Relaxed point defects in Ti2Mn6N7 (P4/mmm)

Each is one defect in a periodic cell, named by the atoms that it adds and removes. Nearby atoms may have rearranged, and its site needn't be the most stable one. Unless it was free, the lattice is the bulk crystal's, which may come from another functional.

One N vacancy (Mn30N34Ti10, net moment 33.4 μB), relaxed in r2SCAN:
74
Lattice="0 -4.1941 8.2646 8.3882 -4.1941 0 4.1941 8.3882 0" pbc="T T T"
Ti 4.194 -2.097 0
N 6.294 -2.095 0.001
Ti 8.398 -2.094 0.013
N 0 0 0
Ti 2.092 0.004 0.011
N 4.192 0 0.006
Ti 6.293 0.007 0
N 8.391 0.001 0.001
Ti 4.176 2.096 0.011
N 6.291 2.097 0
N 10.488 2.097 0.029
Ti 2.097 4.194 0
N 4.191 4.193 -0.001
Ti 6.289 4.187 0
N 6.294 -4.182 2.136
Mn 8.387 -4.187 2.138
N 4.182 -2.096 2.137
Mn 6.286 -2.089 2.076
N 8.406 -2.093 2.149
Mn 4.184 0 2.136
N 6.292 0.004 2.142
Mn 8.398 0.005 2.138
N 10.49 -0.017 2.15
Mn 2.094 2.098 2.122
Mn 6.3 2.09 2.076
N 8.408 2.097 2.137
Mn 10.495 2.106 2.082
Mn 4.192 4.185 2.138
N 6.289 4.176 2.136
Mn 8.391 4.193 2.116
N 4.191 6.29 2.143
Mn 6.281 6.281 2.073
N 2.092 0.019 2.152
N 4.171 2.094 2.153
Mn 6.283 -4.176 4.133
N 2.062 -2.201 4.14
Mn 0 -2.097 4.132
Mn 4.177 -2.106 4.132
N 6.188 -2.062 4.131
Mn 8.357 -2.068 4.13
Mn 2.068 -0.032 4.133
Mn 6.291 0 4.132
Mn 10.514 0.032 4.132
Mn 4.225 2.068 4.134
N 6.395 2.062 4.133
Mn 8.405 2.106 4.133
N 10.52 2.201 4.124
Mn 6.3 4.176 4.132
N 8.391 -6.29 6.122
Mn 4.191 -4.193 6.148
N 6.293 -4.176 6.129
Mn 8.39 -4.185 6.127
N 4.174 -2.097 6.128
N 8.411 -2.094 6.112
Mn 10.488 -2.098 6.142
N 2.093 0.017 6.115
Mn 4.184 -0.005 6.126
N 6.29 -0.004 6.122
Mn 8.398 0 6.129
N 10.491 -0.019 6.113
N 4.177 2.093 6.115
N 8.4 2.096 6.128
Mn 4.195 4.187 6.127
N 6.288 4.182 6.129
Mn 6.301 -6.281 6.191
Mn 2.087 -2.106 6.183
Mn 6.283 -2.09 6.188
Mn 6.297 2.089 6.189
N 2.094 -2.097 8.236
Ti 8.406 -2.096 8.253
N 8.39 0 8.259
Ti 10.49 -0.004 8.253
Ti 4.184 2.094 8.251
N 6.288 2.095 8.263
